Relaxed point defects in Mg3Sn3Al2Ga8P16 (Pmn21)

Each is one defect in a periodic cell, named by the atoms that it adds and removes. Nearby atoms may have rearranged, and its site needn't be the most stable one. Unless it was free, the lattice is the bulk crystal's, which may come from another functional.

One Sn vacancy (Al8Ga32Mg12P64Sn11, charge -3, atomic moments summing to 0.5 μB), relaxed in r2SCAN:
127
Lattice="-7.889 0 6.493 -7.889 0 -6.493 0 -27.4649 0" pbc="T T T"
Mg -7.888 -1.182 -6.475
Mg -7.889 -8.049 -6.299
P -9.876 -25.041 -4.129
P -5.901 -25.041 -4.129
P -9.891 -18.094 -4.117
P -5.887 -18.094 -4.117
P -7.889 -14.814 -4.078
P -9.877 -11.559 -4.084
P -5.902 -11.559 -4.084
P -9.437 -4.598 -4.112
P -6.34 -4.598 -4.112
P -7.889 -21.707 -3.973
P -7.888 -1.192 -3.96
P -7.889 -8.09 -3.839
Mg -11.823 -26.384 -3.252
Mg -3.954 -26.384 -3.252
Ga -9.849 -15.888 -3.252
Ga -5.929 -15.888 -3.252
Ga -7.889 -12.581 -3.265
Ga -9.76 -9.301 -3.29
Ga -6.018 -9.301 -3.29
Mg -11.554 -5.749 -3.254
Mg -4.223 -5.749 -3.254
Al -9.818 -2.466 -3.286
Al -5.958 -2.466 -3.287
Sn -7.888 -26.282 -3.247
Ga -9.856 -22.875 -3.242
Ga -5.922 -22.875 -3.242
Mg -3.942 -19.382 -3.243
Sn -7.889 -19.29 -3.233
P -7.888 -5.576 -0.979
P -13.812 -22.934 -0.876
P -9.855 -22.94 -0.875
P -5.923 -22.94 -0.875
P -1.965 -22.934 -0.876
P -13.864 -9.326 -0.87
P -9.836 -9.346 -0.885
P -5.942 -9.347 -0.885
P -1.914 -9.326 -0.87
P -9.86 -2.479 -0.902
P -5.917 -2.479 -0.902
P -13.83 -2.423 -0.901
P -1.947 -2.424 -0.901
P -13.801 -15.913 -0.835
P -9.868 -15.91 -0.837
P -5.91 -15.91 -0.837
P -1.978 -15.913 -0.835
P -11.835 -12.62 -0.835
P -7.889 -12.586 -0.836
P -3.943 -12.62 -0.835
P -11.837 -26.283 -0.723
P -3.94 -26.283 -0.723
P -7.889 -26.188 -0.726
P -11.832 -19.269 -0.725
P -3.946 -19.269 -0.725
P -7.889 -19.25 -0.715
P -11.819 -5.725 -0.709
P -3.958 -5.726 -0.709
Mg -7.889 -7.9 -0.169
Mg -7.888 -1.22 -0.06
Al -9.887 -25.15 -0.001
Al -5.891 -25.15 -0.001
Al -13.782 -25.142 -0.005
Al -1.996 -25.142 -0.005
Sn -11.831 -21.703 0.005
Mg -7.889 -21.676 -0.005
Sn -3.946 -21.703 0.004
Mg 0 -21.673 -0.001
Ga -13.817 -18.121 0.002
Ga -9.849 -18.119 0.002
Ga -5.929 -18.119 0.002
Ga -1.962 -18.121 0.002
Ga -11.835 -14.811 -0.007
Ga -7.889 -14.799 -0.011
Ga -3.944 -14.812 -0.006
Ga -13.788 -11.503 0.003
Ga -9.879 -11.494 0.004
Ga -5.899 -11.494 0.004
Ga -1.99 -11.503 0.003
Sn -11.834 -8.139 0.018
Sn -3.944 -8.139 0.018
Ga -9.754 -4.703 0.046
Ga -6.022 -4.703 0.046
Sn -11.823 -1.278 -0.009
Sn -3.954 -1.278 -0.009
Ga -13.818 -4.607 0.088
Ga -1.959 -4.608 0.088
P -9.873 -25.069 2.369
P -5.905 -25.069 2.369
P -9.884 -18.099 2.375
P -5.894 -18.099 2.375
P -11.819 -14.854 2.413
P -3.959 -14.854 2.413
P -7.889 -14.8 2.411
P -9.858 -11.511 2.418
P -5.92 -11.511 2.418
P -7.889 -8.181 2.425
P -9.944 -4.589 2.412
P -5.833 -4.589 2.412
P -11.826 -21.786 2.521
P -3.951 -21.786 2.521
P -7.889 -21.722 2.515
P -11.884 -8.207 2.54
P -3.895 -8.207 2.54
P -11.858 -1.321 2.506
P -7.889 -1.258 2.483
P -3.919 -1.321 2.506
Sn -7.888 -26.331 3.238
Mg -3.947 -19.382 3.25
Ga -9.835 -15.897 3.243
Ga -5.943 -15.897 3.243
Ga -11.827 -12.601 3.238
Ga -7.889 -12.571 3.243
Ga -3.951 -12.6 3.238
Ga -9.875 -9.251 3.244
Ga -5.903 -9.251 3.244
Al -9.874 -2.401 3.237
Al -5.904 -2.401 3.237
Ga -9.85 -22.892 3.251
Ga -5.928 -22.891 3.251
Sn -7.889 -19.304 3.259
Sn -7.889 -5.775 3.259
P -7.889 -12.591 5.661
P -7.889 -26.185 5.758
P -7.889 -19.251 5.778
P -7.889 -5.695 5.75
Ga -7.889 -14.806 6.488

One Sn vacancy (Al8Ga32Mg12P64Sn11, charge -1, atomic moments summing to 0.5 μB), loosely relaxed in r2SCAN:
127
Lattice="-7.889 0 6.493 -7.889 0 -6.493 0 -27.4649 0" pbc="T T T"
Mg -7.889 -8.027 -6.446
P -9.078 -4.556 -4.159
P -6.699 -4.556 -4.159
P -9.895 -25.032 -4.139
P -5.882 -25.032 -4.139
P -9.89 -18.089 -4.114
P -5.888 -18.089 -4.114
P -7.889 -14.81 -4.074
P -9.867 -11.555 -4.064
P -5.911 -11.555 -4.064
P -7.889 -21.706 -3.976
P -7.889 -8.363 -3.962
P -7.888 -1.091 -4
Al -9.714 -2.407 -3.285
Al -6.063 -2.407 -3.285
Sn -7.888 -26.195 -3.239
Ga -9.863 -22.857 -3.246
Ga -5.915 -22.857 -3.246
Mg -11.837 -19.374 -3.24
Mg -3.941 -19.374 -3.24
Sn -7.889 -19.288 -3.226
Ga -9.846 -15.893 -3.243
Ga -5.932 -15.893 -3.243
Ga -7.889 -12.6 -3.237
Ga -9.879 -9.351 -3.183
Ga -5.899 -9.35 -3.183
Mg -11.484 -5.74 -3.207
Mg -4.293 -5.74 -3.207
P -7.888 -5.663 -0.978
P -13.807 -22.934 -0.881
P -9.857 -22.942 -0.881
P -5.92 -22.942 -0.881
P -1.971 -22.934 -0.881
P -13.843 -9.338 -0.851
P -1.935 -9.338 -0.851
P -9.847 -2.494 -0.917
P -5.931 -2.494 -0.916
P -13.835 -2.405 -0.928
P -1.942 -2.405 -0.928
P -13.8 -15.911 -0.829
P -9.867 -15.907 -0.83
P -5.912 -15.907 -0.83
P -1.978 -15.911 -0.829
P -11.834 -12.62 -0.82
P -7.889 -12.578 -0.815
P -3.944 -12.621 -0.82
P -9.837 -9.335 -0.822
P -5.941 -9.335 -0.822
P -11.835 -26.294 -0.74
P -3.942 -26.294 -0.74
P -7.889 -26.188 -0.727
P -11.832 -19.264 -0.723
P -3.946 -19.264 -0.723
P -7.889 -19.247 -0.709
P -11.853 -5.695 -0.666
P -3.924 -5.695 -0.666
Mg -7.889 -7.937 -0.055
Mg -7.889 -1.199 -0.065
Al -13.782 -25.133 -0.015
Al -9.887 -25.143 -0.004
Al -5.89 -25.143 -0.004
Al -1.995 -25.133 -0.015
Sn -11.829 -21.698 0.004
Mg -7.889 -21.677 -0.007
Sn -3.948 -21.698 0.004
Ga -13.816 -18.127 0.007
Ga -9.849 -18.123 0.008
Ga -5.929 -18.123 0.008
Ga -1.962 -18.127 0.007
Ga -11.834 -14.825 -0.001
Ga -7.889 -14.81 -0.003
Ga -3.944 -14.825 -0.001
Ga -13.789 -11.524 0.013
Ga -9.885 -11.516 0.025
Ga -5.893 -11.516 0.025
Ga -1.989 -11.524 0.013
Sn -11.849 -8.123 0.04
Sn -3.929 -8.123 0.041
Ga -9.757 -4.705 0.021
Ga -6.02 -4.705 0.021
Ga -13.908 -4.566 0.024
Ga -1.869 -4.566 0.023
Sn -11.817 -1.268 -0.036
Sn -3.96 -1.268 -0.036
P -9.89 -25.081 2.365
P -5.887 -25.081 2.365
P -9.885 -18.088 2.379
P -5.893 -18.088 2.379
P -11.826 -14.848 2.418
P -7.889 -14.789 2.417
P -3.952 -14.848 2.418
P -9.862 -11.501 2.435
P -5.916 -11.502 2.435
P -9.981 -4.605 2.387
P -5.797 -4.605 2.387
P -11.821 -21.778 2.519
P -3.957 -21.779 2.519
P -7.889 -21.722 2.514
P -7.889 -8.2 2.481
P -11.899 -1.405 2.48
P -3.878 -1.405 2.48
P -7.889 -1.256 2.47
P -11.879 -8.162 2.567
P -3.9 -8.162 2.567
Mg -11.855 -26.42 3.22
Mg -3.922 -26.42 3.22
Sn -7.889 -26.308 3.221
Ga -9.853 -22.888 3.25
Ga -5.925 -22.888 3.25
Sn -7.889 -5.777 3.179
Al -9.869 -2.407 3.206
Al -5.909 -2.407 3.207
Sn -7.889 -19.299 3.265
Ga -9.835 -15.893 3.252
Ga -5.943 -15.894 3.252
Ga -11.82 -12.613 3.254
Ga -7.889 -12.575 3.256
Ga -3.958 -12.613 3.254
Ga -9.882 -9.26 3.265
Ga -5.896 -9.261 3.265
P -7.889 -26.169 5.736
P -7.889 -12.592 5.676
P -7.889 -5.7 5.661
P -7.889 -19.249 5.782
Mg -7.889 -21.675 6.489
Ga -7.889 -14.821 6.491
Mg -7.889 -1.131 6.468

One interstitial P atom (Al8Ga32Mg12P65Sn12, charge +1), loosely relaxed in r2SCAN:
129
Lattice="-7.889 0 6.493 -7.889 0 -6.493 0 -27.4649 0" pbc="T T T"
Ga -7.863 -14.894 -6.466
P -7.299 -9.378 -4.98
P -8.656 -7.783 -4.509
P -5.887 -4.519 -4.152
P -9.856 -25.028 -4.145
P -5.885 -25.027 -4.147
P -9.867 -18.118 -4.09
P -5.862 -18.123 -4.095
P -7.868 -14.857 -4.051
P -9.911 -4.436 -4.126
P -7.87 -21.711 -3.977
P -5.761 -11.82 -4.007
P -9.819 -11.561 -4.047
P -7.892 -1.171 -4.002
Sn -7.869 -26.226 -3.261
Ga -5.613 -9.586 -3.311
Ga -10.062 -9.346 -3.274
Sn -7.918 -5.661 -3.298
Al -9.869 -2.258 -3.27
Al -5.94 -2.314 -3.281
Ga -9.831 -22.852 -3.242
Ga -5.91 -22.853 -3.243
Mg -11.805 -19.406 -3.22
Mg -3.919 -19.406 -3.218
Sn -7.864 -19.311 -3.216
Ga -9.819 -15.941 -3.214
Ga -5.905 -15.947 -3.22
Ga -11.801 -12.655 -3.23
Ga -7.846 -12.669 -3.198
Mg -3.944 -5.776 -3.218
P -6.034 -9.397 -0.97
P -13.788 -22.92 -0.886
P -9.831 -22.918 -0.884
P -5.899 -22.916 -0.886
P -1.943 -22.922 -0.882
P -2.106 -9.474 -0.887
P -9.87 -9.374 -0.902
P -13.799 -2.389 -0.91
P -9.841 -2.39 -0.913
P -5.936 -2.408 -0.921
P -1.983 -2.401 -0.915
P -9.832 -15.955 -0.808
P -1.95 -15.956 -0.808
P -13.768 -15.947 -0.808
P -5.884 -15.948 -0.812
P -11.791 -12.686 -0.819
P -7.872 -12.655 -0.796
P -3.91 -12.694 -0.771
P -11.822 -5.732 -0.776
P -7.883 -5.697 -0.771
P -11.811 -26.235 -0.74
P -7.868 -26.17 -0.75
P -3.93 -26.241 -0.747
P -11.806 -19.27 -0.712
P -7.861 -19.26 -0.708
P -3.917 -19.269 -0.711
P -3.932 -5.774 -0.712
P -13.926 -9.372 -0.485
Ga -9.858 -4.574 -0.055
Ga -5.903 -4.585 -0.05
Al -13.777 -25.104 -0.013
Al -9.847 -25.101 -0.011
Al -5.888 -25.1 -0.016
Al -1.964 -25.108 -0.013
Mg -15.753 -21.672 0.003
Sn -11.81 -21.697 0.008
Mg -7.865 -21.671 0.004
Sn -3.921 -21.696 0.008
Ga -13.79 -18.161 0.032
Ga -9.818 -18.169 0.035
Ga -5.904 -18.161 0.03
Ga -1.932 -18.165 0.038
Ga -11.792 -14.902 0.028
Ga -7.86 -14.89 0.034
Ga -3.921 -14.901 0.036
Ga -9.855 -11.585 0.001
Ga -5.894 -11.572 0.001
Sn -4.055 -8.193 0.019
Sn -11.798 -8.103 0.049
Mg -7.932 -8.092 0.023
Ga -2.004 -4.552 0.02
Ga -13.74 -4.549 -0.015
Sn -11.82 -1.17 -0.02
Sn -3.957 -1.177 -0.026
Mg -7.883 -1.121 -0.015
Ga -13.74 -11.727 0.095
Ga -1.948 -11.626 0.054
P -9.858 -25.031 2.349
P -5.89 -25.034 2.344
P -9.908 -4.506 2.308
P -5.902 -4.501 2.309
P -9.845 -18.161 2.399
P -5.853 -18.119 2.397
P -11.762 -14.966 2.442
P -7.861 -14.871 2.448
P -3.918 -14.876 2.446
P -9.815 -11.6 2.414
P -11.814 -21.794 2.517
P -3.927 -21.796 2.517
P -7.863 -21.726 2.517
P -5.918 -11.571 2.458
P -11.761 -8.194 2.542
P -11.843 -1.259 2.488
P -7.898 -1.187 2.507
P -3.969 -1.231 2.486
P -7.974 -8.172 2.606
P -4.139 -8.232 2.577
Mg -11.819 -26.296 3.228
Mg -3.932 -26.28 3.233
Sn -7.874 -26.233 3.235
Ga -5.908 -22.863 3.249
Mg -3.956 -5.783 3.198
Sn -7.903 -5.648 3.191
Al -9.863 -2.316 3.215
Al -5.932 -2.312 3.218
Ga -9.831 -22.856 3.255
Sn -7.843 -19.331 3.279
Ga -9.792 -15.999 3.28
Ga -5.899 -15.943 3.277
Ga -11.692 -12.799 3.32
Ga -7.863 -12.676 3.268
Ga -9.921 -9.413 3.255
Ga -6.069 -9.358 3.289
P -7.87 -26.174 5.745
P -7.859 -12.656 5.692
P -7.872 -5.501 5.686
P -7.86 -19.257 5.789
Mg -8.158 -7.902 5.867
Mg -7.895 -1.133 6.46

One interstitial P atom (Al8Ga32Mg12P65Sn12, charge +3), loosely relaxed in r2SCAN:
129
Lattice="-7.889 0 6.493 -7.889 0 -6.493 0 -27.4649 0" pbc="T T T"
P -7.891 -23.851 -5.243
P -9.71 -24.962 -4.2
P -6.072 -24.963 -4.199
P -9.931 -18.061 -4.142
P -5.851 -18.061 -4.142
P -7.891 -14.805 -4.104
P -9.855 -11.544 -4.106
P -5.927 -11.545 -4.105
P -9.867 -4.58 -4.144
P -5.915 -4.58 -4.144
P -7.892 -21.85 -3.997
P -7.891 -8.227 -3.998
P -7.892 -1.294 -3.987
Sn -7.891 -19.085 -3.255
Ga -9.846 -15.837 -3.251
Ga -5.934 -15.836 -3.252
Ga -7.892 -12.591 -3.261
Ga -9.877 -9.337 -3.252
Ga -5.904 -9.338 -3.252
Sn -7.891 -5.824 -3.254
Al -9.872 -2.427 -3.251
Al -5.911 -2.426 -3.251
Mg -11.857 -19.329 -3.213
Mg -3.925 -19.329 -3.214
Sn -7.891 -26.447 -3.122
Ga -9.948 -22.793 -3.113
Ga -5.836 -22.793 -3.112
P -13.79 -15.883 -0.865
P -9.87 -15.906 -0.857
P -5.912 -15.906 -0.857
P -1.992 -15.882 -0.864
P -11.83 -12.627 -0.852
P -7.891 -12.615 -0.85
P -3.952 -12.626 -0.852
P -13.839 -9.373 -0.889
P -9.829 -9.373 -0.889
P -5.951 -9.373 -0.89
P -1.942 -9.373 -0.889
P -13.819 -2.458 -0.899
P -9.827 -2.475 -0.896
P -5.958 -2.475 -0.896
P -1.962 -2.457 -0.899
P -11.74 -26.333 -0.757
P -4.042 -26.335 -0.758
P -13.819 -22.946 -0.751
P -9.857 -22.925 -0.791
P -5.926 -22.924 -0.79
P -1.962 -22.945 -0.752
P -7.891 -19.239 -0.764
P -11.844 -19.249 -0.711
P -3.938 -19.249 -0.712
P -11.833 -5.782 -0.749
P -3.947 -5.782 -0.749
P -7.89 -5.707 -0.747
P -7.89 -26.207 -0.643
Al -13.679 -25.226 -0.109
Al -2.105 -25.226 -0.109
Ga -13.804 -18.056 -0.011
Ga -9.856 -18.098 -0.011
Ga -5.926 -18.099 -0.012
Ga -1.977 -18.056 -0.012
Ga -11.832 -14.814 -0.024
Ga -7.89 -14.825 -0.014
Ga -3.95 -14.813 -0.024
Ga -13.791 -11.554 -0.016
Ga -9.876 -11.553 -0.014
Ga -5.907 -11.552 -0.014
Ga -1.989 -11.555 -0.017
Sn -11.834 -8.203 0.001
Sn -3.946 -8.203 0.001
Mg -7.89 -8.108 -0.003
Ga -13.791 -4.662 -0.007
Ga -9.873 -4.67 -0.002
Ga -5.907 -4.67 -0.001
Ga -1.99 -4.661 -0.007
Sn -11.817 -1.317 -0.018
Sn -3.966 -1.319 -0.018
Mg -7.892 -1.218 0.03
Al -9.869 -25.125 0.051
Al -5.912 -25.124 0.051
Sn -11.821 -21.639 0.073
Mg -7.891 -21.62 0.053
Sn -3.961 -21.639 0.073
P -9.886 -25.022 2.422
P -5.896 -25.022 2.423
P -9.899 -18.067 2.351
P -5.883 -18.067 2.351
P -11.834 -14.831 2.387
P -7.89 -14.802 2.394
P -3.946 -14.831 2.387
P -9.857 -11.544 2.389
P -5.924 -11.544 2.389
P -9.869 -4.552 2.353
P -5.913 -4.552 2.354
P -11.834 -8.236 2.507
P -7.891 -8.216 2.502
P -3.947 -8.236 2.507
P -11.851 -1.293 2.491
P -3.932 -1.293 2.491
P -7.891 -1.222 2.546
P -11.786 -21.756 2.593
P -3.998 -21.756 2.593
P -7.891 -21.661 2.582
Mg -11.836 -26.372 3.211
Mg -3.946 -26.372 3.212
Sn -7.891 -19.198 3.244
Ga -9.845 -15.861 3.221
Ga -5.935 -15.861 3.22
Ga -11.839 -12.592 3.232
Ga -7.891 -12.593 3.229
Ga -3.943 -12.592 3.232
Ga -9.878 -9.335 3.242
Ga -5.903 -9.335 3.242
Mg -11.829 -5.837 3.23
Sn -7.891 -5.802 3.236
Mg -3.953 -5.837 3.23
Al -9.866 -2.385 3.239
Al -5.916 -2.385 3.239
Sn -7.891 -26.299 3.251
Ga -9.802 -22.839 3.313
Ga -5.982 -22.839 3.313
P -7.889 -12.608 5.64
P -7.891 -19.117 5.744
P -7.891 -5.69 5.742
P -7.892 -26.207 5.793
Mg -7.89 -21.458 6.378
Ga -7.891 -14.818 6.468
Mg -7.891 -8.098 6.482
Mg -7.89 -1.216 6.476

One interstitial P atom (Al8Ga32Mg12P65Sn12, charge -1), loosely relaxed in r2SCAN:
129
Lattice="-7.889 0 6.493 -7.889 0 -6.493 0 -27.4649 0" pbc="T T T"
P -6.395 -7.765 -4.24
P -8.594 -7.703 -4.168
P -10.199 -4.304 -4.178
P -9.934 -24.99 -4.142
P -5.958 -25.024 -4.14
P -9.829 -18.109 -4.123
P -5.823 -18.11 -4.127
P -7.794 -14.836 -4.086
P -5.757 -11.67 -4.118
P -9.737 -11.533 -4.085
P -6.154 -4.397 -4.128
P -7.895 -21.701 -3.983
P -8.037 -1.119 -3.961
Mg -4.001 -26.302 -3.255
Ga -9.749 -15.919 -3.258
Ga -5.833 -15.917 -3.26
Ga -11.714 -12.631 -3.263
Ga -7.772 -12.622 -3.257
Mg -4.395 -6.02 -3.33
Sn -7.963 -26.2 -3.245
Ga -5.94 -22.852 -3.248
Ga -9.871 -22.828 -3.245
Mg -11.771 -19.394 -3.244
Sn -7.829 -19.293 -3.244
Ga -5.458 -9.535 -3.232
Ga -9.909 -9.348 -3.168
Sn -8.237 -5.456 -3.216
Al -6.07 -2.253 -3.25
Al -10.048 -2.198 -3.243
P -13.812 -22.919 -0.887
P -9.856 -22.924 -0.884
P -5.922 -22.917 -0.887
P -1.965 -22.923 -0.884
P -5.81 -15.937 -0.85
P -13.754 -9.446 -0.921
P -5.826 -9.436 -0.909
P -1.775 -9.384 -0.872
P -13.91 -2.413 -0.903
P -9.958 -2.421 -0.881
P -6.016 -2.415 -0.887
P -2.058 -2.4 -0.901
P -9.765 -15.952 -0.849
P -1.881 -15.951 -0.849
P -13.7 -15.944 -0.847
P -11.71 -12.685 -0.847
P -3.815 -12.672 -0.844
P -7.78 -12.645 -0.849
P -9.787 -9.388 -0.847
P -4.061 -5.789 -0.796
P -11.872 -26.249 -0.719
P -7.927 -26.169 -0.732
P -3.987 -26.245 -0.734
P -11.76 -19.271 -0.734
P -7.808 -19.255 -0.733
P -3.87 -19.271 -0.736
P -11.953 -5.792 -0.7
P -8.017 -5.644 -0.726
Mg -7.796 -8.095 -0.112
Al -13.83 -25.11 -0.01
Al -9.91 -25.112 0.002
Al -5.938 -25.107 -0.009
Al -2.022 -25.113 -0.012
Sn -11.827 -21.691 -0.002
Mg -7.885 -21.663 -0.01
Sn -3.939 -21.69 -0.001
Ga -9.764 -18.152 0.003
Ga -13.739 -18.144 -0.002
Ga -5.847 -18.141 -0.004
Ga -1.877 -18.15 0.002
Ga -15.682 -14.871 -0.01
Ga -11.725 -14.879 -0.016
Ga -7.788 -14.862 -0.014
Ga -3.838 -14.865 -0.014
Ga -13.673 -11.611 -0.031
Ga -9.763 -11.578 -0.008
Ga -5.783 -11.594 -0.013
Ga -1.864 -11.559 -0.009
Sn -3.834 -8.199 -0.02
Mg -15.602 -8.049 -0.002
Ga -13.927 -4.603 0.012
Ga -6.003 -4.622 0.001
Ga -2.132 -4.598 -0.034
Sn -11.932 -1.208 0.001
Mg -7.984 -1.153 -0.017
Sn -4.038 -1.195 0.002
Mg -0.09 -1.155 0.003
Sn -11.831 -8.211 0.101
Ga -10.015 -4.618 0.057
P -9.927 -25.026 2.362
P -5.991 -25.025 2.351
P -9.821 -18.126 2.37
P -5.814 -18.123 2.364
P -11.712 -14.909 2.397
P -7.775 -14.876 2.401
P -3.841 -14.866 2.4
P -9.702 -11.628 2.398
P -5.811 -11.58 2.39
P -7.72 -8.211 2.441
P -10.132 -4.623 2.416
P -6.067 -4.531 2.366
P -11.845 -21.785 2.509
P -3.975 -21.786 2.51
P -7.902 -21.703 2.506
P -3.916 -8.212 2.5
P -11.946 -1.248 2.51
P -8.035 -1.227 2.506
P -4.137 -1.147 2.514
P -11.424 -8.334 2.57
Sn -7.962 -26.28 3.241
Ga -5.964 -22.856 3.246
Mg -11.775 -19.39 3.247
Ga -9.737 -15.944 3.236
Ga -5.822 -15.934 3.235
Ga -11.681 -12.696 3.233
Ga -7.754 -12.677 3.229
Ga -9.545 -9.434 3.247
Ga -5.802 -9.357 3.224
Sn -8.049 -5.784 3.227
Al -10.002 -2.397 3.231
Al -6.056 -2.337 3.228
Mg -4.021 -26.228 3.257
Ga -9.863 -22.851 3.25
Sn -7.823 -19.301 3.251
Mg -4.09 -5.802 3.263
P -7.781 -12.662 5.647
P -8.012 -5.658 5.736
P -7.927 -26.182 5.757
P -7.809 -19.259 5.763
Mg -7.884 -21.666 6.487

One interstitial P atom (Al8Ga32Mg12P65Sn12, charge -3), relaxed in r2SCAN:
129
Lattice="-7.889 0 6.493 -7.889 0 -6.493 0 -27.4649 0" pbc="T T T"
Mg -7.886 -8.073 -6.473
Mg -7.81 -1.121 -6.247
P -5.989 -27.43 -4.743
P -9.824 -25.044 -4.185
P -9.979 -4.755 -4.186
P -5.936 -4.397 -4.158
P -5.926 -18.067 -4.1
P -9.946 -18.029 -4.109
P -7.894 -14.793 -4.071
P -9.857 -11.525 -4.078
P -5.92 -11.527 -4.078
P -5.868 -24.631 -4.028
P -7.867 -21.603 -3.972
P -7.874 -8.182 -3.962
P -8.343 -1.428 -3.774
Sn -7.783 -26.309 -3.384
Al -6.053 -2.061 -3.445
Ga -9.777 -22.886 -3.253
Sn -7.879 -5.696 -3.276
Ga -5.834 -22.556 -3.197
Mg -11.847 -19.388 -3.226
Mg -3.944 -19.284 -3.209
Sn -7.959 -19.244 -3.23
Ga -9.861 -15.87 -3.244
Ga -5.941 -15.894 -3.241
Ga -7.89 -12.592 -3.249
Ga -3.948 -12.611 -3.248
Ga -9.86 -9.3 -3.238
Ga -5.902 -9.305 -3.238
Al -10.162 -2.613 -3.214
P -5.916 -2.392 -1.029
P -9.823 -22.926 -0.885
P -1.953 -22.917 -0.887
P -5.893 -22.844 -0.853
P -13.842 -9.384 -0.866
P -9.835 -9.366 -0.864
P -5.937 -9.374 -0.868
P -1.948 -9.358 -0.863
P -9.936 -2.532 -0.887
P -13.845 -2.438 -0.942
P -11.768 -26.308 -0.773
P -3.928 -26.272 -0.817
P -7.84 -26.172 -0.824
P -13.776 -23.071 -0.842
P -13.808 -15.924 -0.827
P -9.874 -15.916 -0.831
P -5.916 -15.918 -0.825
P -1.978 -15.916 -0.832
P -11.835 -12.643 -0.827
P -7.891 -12.613 -0.83
P -3.943 -12.642 -0.827
P -7.887 -5.691 -0.757
P -3.963 -5.74 -0.788
P -1.842 -2.415 -0.85
P -11.85 -19.27 -0.717
P -7.912 -19.227 -0.708
P -3.954 -19.244 -0.698
P -11.848 -5.779 -0.716
Mg -7.933 -1.168 -0.193
Al -9.833 -25.155 -0.057
Al -5.873 -25.111 -0.077
Al -1.969 -25.144 -0.057
Ga -5.925 -4.541 -0.068
Sn -3.925 -1.234 -0.079
Mg -15.711 -21.74 -0.002
Sn -11.844 -21.747 0
Mg -7.883 -21.662 0.028
Sn -3.914 -21.694 0.049
Ga -13.827 -18.15 0.017
Ga -9.875 -18.14 0.021
Ga -5.947 -18.138 0.031
Ga -1.97 -18.135 0.017
Ga -11.839 -14.848 -0.001
Ga -7.895 -14.84 0
Ga -3.946 -14.846 0
Ga -0.005 -14.838 0.001
Ga -13.792 -11.555 0.003
Ga -5.9 -11.552 0.001
Ga -9.878 -11.546 0.001
Ga -1.989 -11.54 0.002
Sn -11.846 -8.165 0.014
Mg -7.878 -8.07 -0.011
Sn -3.951 -8.125 0
Ga -13.821 -4.581 -0.013
Ga -9.871 -4.636 0.044
Ga -1.979 -4.604 -0.045
Sn -11.856 -1.245 0.087
Al -13.731 -25.341 0.218
P -9.916 -25.059 2.314
P -5.876 -25.047 2.307
P -5.908 -4.542 2.311
P -9.88 -18.054 2.391
P -5.911 -18.094 2.403
P -11.838 -14.834 2.42
P -7.891 -14.803 2.419
P -3.957 -14.826 2.419
P -5.925 -11.564 2.41
P -9.864 -11.532 2.415
P -9.817 -4.591 2.394
P -4.035 -1.317 2.447
P -7.856 -1.185 2.383
P -7.84 -21.737 2.543
P -11.697 -21.612 2.507
P -7.87 -8.268 2.5
P -3.969 -8.27 2.517
P -11.833 -8.187 2.532
P -3.886 -21.782 2.557
P -11.606 -1.484 2.578
Mg -11.967 -26.368 3.111
Mg -3.888 -26.354 3.201
Sn -7.897 -26.247 3.204
Ga -9.846 -22.887 3.239
Ga -7.896 -12.606 3.244
Ga -3.947 -12.609 3.246
Sn -7.853 -5.823 3.218
Mg -11.884 -5.708 3.19
Al -5.984 -2.34 3.193
Ga -5.861 -22.905 3.297
Sn -7.91 -19.332 3.275
Ga -9.84 -15.886 3.25
Ga -5.94 -15.905 3.254
Ga -5.913 -9.371 3.254
Ga -9.873 -9.31 3.256
Mg -4.037 -5.877 3.271
Al -9.636 -2.416 3.274
P -7.882 -26.197 5.705
P -7.893 -12.614 5.663
P -7.881 -5.713 5.735
P -7.9 -19.271 5.797
